Relaxed structures: amorphous Co69P24C7

A learned potential made each cell by melting and quenching, and DFT then relaxed it at 0 K.

A cell of the glass, with its volume free (C7Co68P24), relaxed in r2SCAN:
99
Lattice="10.171 0 0 0 10.171 0 0 0 10.171" pbc="T T T"
Co 4.856 4.964 0.165
P 3.06 6.514 0.218
Co 8.618 2.736 0.294
Co 3.234 2.861 0.292
Co 6.201 9.629 0.313
Co 6.111 2.494 0.423
P 7.122 4.456 0.58
Co 0.92 6.85 0.622
Co 9.182 5.181 0.676
Co 0.132 0.58 0.83
Co 2.838 8.686 0.971
Co 4.064 0.801 1.203
Co 8.48 8.159 1.335
Co 7.902 0.567 1.456
Co 0.67 3.277 1.468
P 6.244 7.772 1.472
P 0.588 8.745 1.682
Co 2.573 5.005 1.778
P 2.37 2.111 2.213
Co 4.559 3.563 2.249
P 0.528 5.36 2.237
Co 4.349 6.786 2.181
P 9.111 2.209 2.35
P 5.903 1.744 2.486
Co 7.293 3.481 2.497
Co 7.472 5.971 2.462
Co 1.91 0.004 2.72
Co 5.825 9.842 2.816
Co 2.003 7.439 2.861
P 3.809 8.996 3.103
Co 9.587 9.812 3.125
Co 9.69 7.086 3.182
Co 4.032 1.213 3.56
Co 6.273 7.666 3.646
Co 0.572 1.98 3.658
Co 9.322 4.398 3.663
P 3.66 5.246 3.689
Co 7.678 1.301 3.805
C 7.386 4.72 3.94
P 7.695 9.255 3.917
Co 2.717 3.307 4.023
Co 1.479 5.649 4.298
Co 5.747 2.926 4.384
Co 5.683 5.452 4.503
Co 3.703 7.218 4.678
P 0.837 0.12 4.753
Co 8.096 6.46 4.818
P 0.843 3.669 5.046
Co 2.849 9.624 5.014
C 5.46 7.372 5.283
Co 0.45 7.794 5.316
Co 5.674 0.548 5.397
P 3.881 2.15 5.517
Co 9.022 10.145 5.533
Co 7.363 4.236 5.823
Co 6.909 8.536 5.849
Co 1.767 1.803 5.863
P 7.369 1.914 5.886
Co 3.795 4.543 5.941
Co 9.846 5.35 5.982
Co 9.374 2.646 6.089
C 5.592 4.656 6.317
P 2.477 8.046 6.487
Co 6.019 6.403 6.74
Co 4.603 8.337 6.689
Co 5.507 2.861 6.835
Co 1.725 6.077 6.857
Co 3.755 0.444 7.051
P 8.733 8.76 7.09
C 5.611 9.849 7.143
Co 1.242 9.943 7.064
Co 7.374 0.309 7.358
Co 0.976 3.595 7.463
C 2.733 4.616 7.497
Co 8.238 6.609 7.503
P 8.702 4.385 7.57
C 1.602 1.681 7.703
Co 3.17 2.769 7.738
Co 0.234 7.849 8.018
Co 7.659 2.624 8.054
Co 3.926 6.098 8.103
Co 6.356 4.716 8.347
Co 6.501 8.359 8.289
Co 0.041 5.532 8.546
Co 10.08 1.518 8.577
C 5.812 6.583 8.615
Co 5.414 0.984 8.675
Co 2.627 8.316 8.683
P 4.901 3.172 8.943
Co 2.435 0.746 9.183
P 0.732 9.605 9.206
Co 8.721 9.357 9.282
Co 2.255 4.677 9.351
P 7.557 1.006 9.486
P 0.23 3.605 9.591
P 4.185 9.637 9.587
P 9.149 7.082 9.664
Co 4.861 7.564 9.935
Co 7.088 6.495 10.038

A cell of the glass, with its volume free (C7Co70P24), relaxed in r2SCAN:
101
Lattice="10.2359 0 0 0 10.2359 0 0 0 10.2359" pbc="T T T"
Co 1.364 2.159 0.073
Co 1.371 4.528 0.16
Co 3.352 6.313 0.194
Co 2.833 0.214 0.318
Co 7.337 4.606 0.302
Co 0.332 9.943 0.428
Co 4.328 8.554 0.708
Co 5.701 0.67 0.797
P 0.315 6.413 0.928
Co 3.443 4.031 1.089
Co 8.372 6.764 1.094
P 8.732 8.945 1.076
P 7.509 2.177 1.16
Co 1.831 8.129 1.212
P 4.066 1.919 1.34
Co 6.573 8.53 1.372
C 0.826 3.259 1.548
Co 9.542 4.504 1.689
Co 5.444 6.114 1.71
Co 5.695 3.372 1.766
Co 9.929 1.71 1.988
P 1.513 10.231 2.228
Co 7.776 0.328 2.311
P 3.507 7.106 2.28
Co 1.88 5.724 2.358
Co 2.261 2.038 2.451
Co 3.715 10.172 2.504
Co 7.434 5.008 2.713
Co 9.897 9.48 2.862
P 5.808 10.012 2.924
P 7.085 7.1 2.985
Co 10.052 7.12 3.069
Co 7.801 2.73 3.225
Co 0.658 3.552 3.411
Co 3.877 4.323 3.377
Co 5.088 7.991 3.394
P 5.657 3.089 4.104
P 9.035 4.345 4.142
Co 0.727 1.17 4.213
Co 5.602 5.742 4.247
Co 1.915 9.034 4.158
P 8.761 0.503 4.295
P 3.115 1.016 4.285
P 1.933 5.006 4.432
Co 7.302 8.851 4.43
Co 6.597 1.098 4.52
Co 3.274 6.686 4.454
Co 8.351 6.42 4.713
Co 4.631 9.771 4.898
Co 2.363 2.931 5.021
Co 9.572 8.536 5.05
Co 7.163 4.187 5.264
C 4.488 7.948 5.306
Co 0.951 6.956 5.396
Co 8.969 2.354 5.45
Co 0.272 4.457 5.73
Co 4.572 1.821 5.78
Co 4.384 4.241 5.861
C 1.201 8.977 5.935
C 5.808 0.355 6.148
Co 2.299 0.402 6.19
P 6.735 6.169 6.246
Co 10.157 0.198 6.308
Co 7.71 0.195 6.392
Co 2.935 8.232 6.428
P 0.673 2.277 6.456
Co 4.704 6.553 6.558
Co 2.39 5.453 6.682
Co 8.07 7.843 6.822
Co 5.81 8.736 6.837
Co 6.933 2.474 6.875
Co 8.482 5.32 7.179
Co 2.672 2.695 7.347
P 0.217 6.089 7.404
Co 0.402 8.365 7.528
P 4.921 2.987 7.698
Co 9.163 1.629 7.942
Co 5.505 0.744 7.972
P 8.83 9.578 7.996
P 3.368 0.357 8.132
Co 0.529 3.808 8.135
Co 6.168 4.818 8.13
P 3.352 6.765 8.221
P 8.21 3.579 8.331
Co 1.147 0.322 8.513
Co 3.592 4.555 8.717
P 7.589 6.333 9.008
Co 2.792 8.668 9.003
C 2.167 3.343 9.079
Co 5.393 7.173 9.12
Co 1.251 6.81 9.202
Co 3.788 2.145 9.41
Co 6.508 2.56 9.437
Co 7.698 8.383 9.38
C 0.997 8.707 9.394
P 5.818 9.369 9.384
Co 9.458 5.345 9.51
C 10.059 1.238 9.641
Co 8.328 0.498 10.05
Co 9.171 2.857 10.104
P 5.177 4.867 10.199

A cell of the glass, with its volume free (C7Co68P24), relaxed in r2SCAN:
99
Lattice="10.1811 0 0 0 10.1811 0 0 0 10.1811" pbc="T T T"
Co 5.088 0.098 0.137
Co 0.884 8.295 0.329
P 0.669 0.393 0.391
Co 2.425 3.789 0.426
Co 8.753 6.371 0.351
P 4.275 2.209 0.514
Co 2.718 6.7 0.549
P 8.812 8.505 0.529
Co 7.543 0.003 0.756
Co 10.089 4.203 0.911
P 4.871 6.257 0.875
Co 9.348 1.821 1.068
Co 6.69 7.77 1.078
C 8.395 3.473 1.274
P 0.695 6.173 1.258
Co 4.249 8.332 1.679
Co 6.691 4.015 1.816
Co 2.238 9.829 1.81
P 1.138 2.854 1.952
Co 5.75 1.518 2.137
P 7.557 6.054 2.133
Co 3.986 4.588 2.213
Co 9.994 9.39 2.203
P 6.023 9.516 2.21
Co 3.12 2.04 2.377
Co 1.639 7.418 2.777
Co 8.306 0.751 2.851
Co 1.513 4.768 2.947
Co 9.517 5.973 3.016
Co 5.54 6.43 3.003
Co 9.125 3.304 3.07
C 3.059 8.663 3.084
Co 0.741 1.241 3.249
P 5.314 3.264 3.365
Co 7.812 7.764 3.614
Co 4.238 10.078 3.627
P 3.21 5.679 3.959
Co 7.197 2.275 4.056
Co 7.285 4.949 4.094
P 10.099 7.877 4.098
Co 1.821 9.375 4.319
Co 6.696 9.924 4.268
P 2.637 1.251 4.371
Co 3.499 3.604 4.526
Co 3.663 7.665 4.546
P 0.062 4.613 4.615
Co 9.277 9.784 4.64
P 9.452 1.758 4.743
P 5.951 7.713 4.82
Co 1.355 6.335 5.127
Co 1.354 2.864 5.265
Co 5.048 5.732 5.351
Co 8.979 6.342 5.495
Co 5.725 3.341 5.573
P 5.839 1.116 5.686
Co 8.619 3.566 5.673
Co 7.743 8.618 6.039
Co 5.034 9.206 6.07
Co 7.921 1.048 6.217
Co 3.814 1.664 6.199
P 7.012 5.082 6.297
Co 0.368 8.415 6.309
P 2.58 8.7 6.261
C 4.106 3.507 6.474
Co 2.888 4.894 6.602
Co 0.052 1.622 6.916
Co 0.396 4.48 6.881
Co 3.941 7.053 7.064
P 0.313 6.535 7.248
Co 6.33 7.095 7.289
P 9.145 9.78 7.357
P 2.176 1.348 7.622
Co 7.015 3.029 7.632
Co 5.228 4.761 7.595
Co 5.689 0.64 7.832
P 9.141 3.203 7.901
Co 8.47 5.671 7.877
C 5.406 8.901 7.879
Co 3.512 9.679 7.969
Co 3.587 2.974 8.306
Co 1.961 7.72 8.306
P 1.811 4.119 8.461
Co 0.864 9.991 8.464
Co 9.445 7.91 8.605
Co 7.208 8.992 8.626
Co 8.469 1.175 8.808
Co 3.419 5.648 8.864
C 7.726 7.111 8.859
C 6.338 3.985 9.078
Co 0.601 2.394 9.273
Co 0.765 5.781 9.281
Co 4.76 7.829 9.3
C 6.743 0.551 9.373
Co 6.484 5.876 9.495
Co 8.134 3.89 9.685
Co 2.68 1.031 9.839
Co 6.39 2.249 10.051
Co 4.844 4.23 10.134
P 3.033 8.995 10.065

A cell of the glass, with its volume free (C7Co70P24), relaxed in r2SCAN:
101
Lattice="10.2538 0 0 0 10.2538 0 0 0 10.2538" pbc="T T T"
Co 6.887 8.812 0.129
C 8.202 10.204 0.109
Co 4.416 3.026 0.198
Co 7.889 4.741 0.313
P 5.717 1.345 0.478
P 0.013 4.764 0.461
Co 3.985 5.403 0.632
P 2.948 9.238 0.761
Co 1.946 6.721 0.918
Co 9.798 0.434 1.043
Co 0.472 2.668 0.98
Co 4.657 7.82 1.017
P 2.554 3.092 1.161
Co 9.534 6.628 1.157
Co 0.686 8.627 1.248
Co 7.305 0.548 1.716
Co 2.167 0.889 1.674
P 7.793 2.896 1.746
Co 6.055 4.535 1.782
Co 6.979 6.823 1.791
C 5.095 6.223 1.902
Co 4.676 10.185 1.857
Co 8.645 8.76 2.172
Co 1.473 4.753 2.279
P 6.241 8.81 2.317
C 0.59 1.405 2.479
Co 5.755 2.281 2.511
Co 9.217 4.46 2.522
Co 3.872 4.003 2.682
Co 2.518 8.638 2.78
Co 3.244 6.393 2.887
Co 9.147 1.79 3.085
Co 0.679 7.132 3.139
P 8.647 6.513 3.18
Co 0.341 9.816 3.308
P 3.484 0.323 3.602
Co 5.417 5.989 3.737
Co 6.087 0.242 4.002
P 8.457 10.151 4.038
Co 1.678 1.524 4.067
Co 4.562 8.476 4.084
P 2.222 3.618 4.233
P 5.748 3.797 4.18
Co 7.148 8.051 4.158
Co 4.13 2.249 4.321
P 9.124 3.469 4.478
Co 7.611 5.117 4.596
C 0.603 8.254 4.65
Co 7.267 2.298 4.814
Co 1.344 5.54 4.8
Co 9.441 6.996 5.141
Co 2.135 9.383 5.068
Co 3.25 6.798 5.224
Co 4.004 4.521 5.347
Co 4.199 0.283 5.734
Co 9.98 9.503 5.738
Co 0.556 3.172 5.758
P 5.797 8.848 5.88
Co 5.643 6.639 6.026
Co 7.623 9.95 6.041
P 0.998 0.991 6.08
Co 5.276 2.598 6.325
Co 2.747 2.34 6.357
P 7.797 6.278 6.446
Co 1.268 7.579 6.363
Co 8.503 3.716 6.623
C 4.199 5.69 6.828
Co 3.757 8.34 6.834
P 7.223 1.677 6.91
Co 0.055 5.419 6.871
Co 9.418 1.298 7.248
C 8.97 9.662 7.338
Co 6.198 4.639 7.444
Co 9.296 7.822 7.454
Co 2.411 10.208 7.497
P 1.588 3.884 7.585
Co 2.46 5.894 7.604
Co 5.58 10.011 7.704
P 4.067 1.442 7.805
Co 3.938 3.882 7.933
Co 6.851 7.774 7.945
Co 8.443 5.62 8.344
P 0.956 8.538 8.325
Co 7.76 0.044 8.543
Co 4.624 6.307 8.56
Co 6.009 2.129 8.708
P 7.762 3.549 8.679
Co 10.014 3.567 8.806
Co 2.263 2.162 9.123
Co 0.431 6.522 9.102
P 5.109 8.419 9.124
Co 2.919 8.038 9.201
P 0.07 1.467 9.258
C 2.879 6.18 9.494
Co 4.069 0.378 9.681
P 5.662 4.632 9.66
Co 1.412 10.102 9.685
Co 1.953 4.552 9.758
Co 9.357 8.723 9.803
P 7.958 6.995 9.939
Co 8.237 1.94 10.063
